Relaxed surfaces of LiGdCu2Sb2 (P3m1)

Miller indices refer to the conventional cell with roughly a = 4.4 Å, c = 7.0 Å. A slab's termination, or an adsorbate's site, needn't be the most stable one. Unless it was free, the lattice is the bulk crystal's, which may come from another functional.

A (0001) slab (8 Cu, 4 Gd, 4 Li and 8 Sb atoms), relaxed in r2SCAN with the first 10 atoms held:
24
Lattice="4.4042 0 0 0 7.6284 0 0 0 29.713" pbc="T T F"
Sb 0 2.543 13.042
Sb 2.202 6.357 13.042
Cu 2.202 1.271 13.703
Cu 0 5.086 13.703
Li 0 0 14.856
Li 2.202 3.814 14.856
Sb 2.202 1.271 16.4
Sb 0 5.086 16.4
Cu 0 2.543 17.033
Cu 2.202 6.357 17.033
Li 0 7.587 7.907
Sb 2.202 1.273 9.158
Sb 0 5.084 9.173
Cu 0 2.535 9.502
Cu 2.202 6.364 9.596
Gd 2.202 3.821 11.21
Gd 0 7.622 11.281
Gd 0 0.007 18.541
Gd 2.202 3.811 18.469
Cu 0 5.081 20.346
Cu 2.202 1.28 20.429
Sb 2.202 6.361 20.432
Sb 0 2.543 20.533
Li 2.202 3.86 21.786

A (0001) slab (8 Cu, 4 Gd, 4 Li and 8 Sb atoms), relaxed in r2SCAN with the first 8 atoms held:
24
Lattice="4.4042 0 0 0 7.6284 0 0 0 28.5591" pbc="T T F"
Sb 0 2.543 13.042
Sb 2.202 6.357 13.042
Cu 2.202 1.271 13.703
Cu 0 5.086 13.703
Li 0 0 14.856
Li 2.202 3.814 14.856
Sb 2.202 1.271 16.4
Sb 0 5.086 16.4
Li 2.202 3.813 8.009
Li 0 7.628 8.009
Sb 2.202 1.272 9.16
Sb 0 5.086 9.16
Cu 0 2.544 9.721
Cu 2.202 6.358 9.721
Gd 0 0.001 11.332
Gd 2.202 3.815 11.332
Cu 0 2.543 17.012
Cu 2.202 6.357 17.012
Gd 0 0 18.513
Gd 2.202 3.815 18.513
Cu 2.202 1.273 20.322
Sb 0 2.544 20.265
Cu 0 5.087 20.322
Sb 2.202 6.358 20.265

A (01-13) slab (24 Cu, 12 Gd, 12 Li and 24 Sb atoms), relaxed in r2SCAN with the first 32 atoms held:
72
Lattice="8.8085 0 0 2.2021 13.5015 0 0 0 27.3805" pbc="T T F"
Cu 4.404 1.043 11.477
Cu 8.808 1.043 11.477
Sb 2.202 2.471 11.592
Sb 6.606 2.471 11.592
Sb 4.404 9.88 11.739
Sb 8.808 9.88 11.739
Li 4.404 12.854 11.781
Li 8.808 12.854 11.781
Gd 2.202 7.698 12.827
Gd 6.606 7.698 12.827
Cu 2.202 10.622 12.95
Cu 6.606 10.622 12.95
Cu 2.202 4.275 13.502
Cu 6.606 4.275 13.502
Sb 4.404 5.704 13.617
Sb 8.808 5.704 13.617
Li 4.404 2.585 13.805
Li 8.808 2.585 13.805
Sb 2.202 13.113 13.764
Sb 6.606 13.113 13.764
Gd 4.404 10.931 14.852
Gd 8.808 10.931 14.852
Cu 2.202 0.353 14.975
Cu 6.606 0.353 14.975
Cu 4.404 7.508 15.527
Cu 8.808 7.508 15.527
Sb 2.202 8.936 15.641
Sb 6.606 8.936 15.641
Sb 2.202 2.844 15.788
Sb 6.606 2.844 15.788
Li 2.202 5.818 15.83
Li 6.606 5.818 15.83
Sb 4.404 3.393 7.697
Sb 8.808 3.393 7.697
Li 4.405 6.167 7.881
Li 8.809 6.167 7.881
Cu 2.202 4.421 8.589
Cu 6.606 4.421 8.589
Gd 2.203 1.376 8.781
Gd 6.607 1.376 8.781
Sb 2.202 12.761 9.352
Sb 6.606 12.761 9.352
Sb 2.202 6.766 9.651
Sb 6.607 6.766 9.651
Cu 4.404 11.589 9.738
Cu 8.808 11.589 9.738
Li 2.202 9.822 9.842
Li 6.607 9.822 9.842
Gd 4.404 4.463 10.734
Gd 8.808 4.463 10.734
Cu 4.404 7.513 10.736
Cu 8.809 7.513 10.736
Gd 4.404 0.587 16.906
Gd 8.809 0.587 16.906
Cu 4.404 3.51 17.092
Cu 8.808 3.51 17.092
Cu 2.202 10.973 17.192
Cu 6.606 10.973 17.192
Cu 2.202 7.311 17.702
Cu 6.606 7.311 17.702
Li 4.404 9.114 17.834
Li 8.808 9.114 17.834
Sb 4.404 12.059 17.877
Sb 8.808 12.059 17.877
Sb 4.404 6.128 17.996
Sb 8.808 6.128 17.996
Gd 2.202 4.044 18.847
Gd 6.606 4.044 18.847
Cu 2.202 0.867 19.093
Cu 6.606 0.867 19.093
Sb 4.404 2.089 19.634
Sb 8.809 2.089 19.634
